Relaxed crystal structures

Mn2TaAl (Fm-3m), relaxed in r2SCAN:
{"group": "Fm-3m", "cell": {"a": 6.145}, "sites": [["Mn", "8c", 0.25, 0.25, 0.25], ["Ta", "4a", 0, 0, 0], ["Al", "4b", 0.5, 0.5, 0.5]]}
